Relaxed crystal structures

Ca3AsN (Pm-3m), relaxed in PBE:
{"group": "Pm-3m", "cell": {"a": 4.763}, "sites": [["As", "1a", 0, 0, 0], ["N", "1b", 0.5, 0.5, 0.5], ["Ca", "3c", 0, 0.5, 0.5]]}

Ca3AsN (Pnma), relaxed in PBE:
{"group": "Pbnm", "cell": {"a": 6.733, "b": 6.735, "c": 9.554}, "sites": [["As", "4c", 0.998, 0.0168, 0.25], ["N", "4b", 0, 0.5, 0], ["Ca", "4c", 0.0388, 0.4938, 0.25], ["Ca", "8d", 0.7178, 0.2822, 0.02]]}

Li2ZrN2 (P-3m1), relaxed in PBE:
{"group": "P-3m1", "cell": {"a": 3.286, "c": 5.468}, "sites": [["Zr", "1a", 0, 0, 0], ["N", "2d", "1/3", "2/3", 0.2226], ["Li", "2d", "1/3", "2/3", 0.6178]]}

RbNbN2 (P41212), relaxed in PBE:
{"group": "P4_12_12", "cell": {"a": 6.185, "c": 8.512}, "sites": [["Nb", "4a", 0.2848, 0.2848, 0], ["Rb", "4a", 0.7215, 0.7215, 0], ["N", "8b", 0.2436, 0.0766, 0.1693]]}
